Relaxed structures from a DFT study of gaseous AsO2Cl; name: chlorodioxoarsenic

They can include metastable forms and fragments. An ion may have rearranged or come apart. Learned potentials proposed many of the starting structures.

The neutral form of AsO2Cl (1 As, 1 Cl and 2 O atoms, singlet), relaxed in ωB97X-D3(BJ):
4
pbc="F F F"
As -0.156 -0.015 -0.155
O -0.518 -1.525 -0.523
O -0.656 1.417 -0.652
Cl 1.33 0.123 1.331

The cation of AsO2Cl (1 As, 1 Cl and 2 O atoms, charge +1, doublet), relaxed in ωB97X-D3(BJ):
4
pbc="F F F"
As -0.076 -0.147 -0.075
O -0.591 -1.546 -0.583
O -0.645 1.365 -0.668
Cl 1.312 0.328 1.326

The anion of AsO2Cl (1 As, 1 Cl and 2 O atoms, charge -1, doublet), relaxed in ωB97X-D3(BJ):
4
pbc="F F F"
As -0.474 -0.04 0.117
O -0.378 -1.532 -0.574
O -0.667 1.314 -0.802
Cl 1.519 0.257 1.259
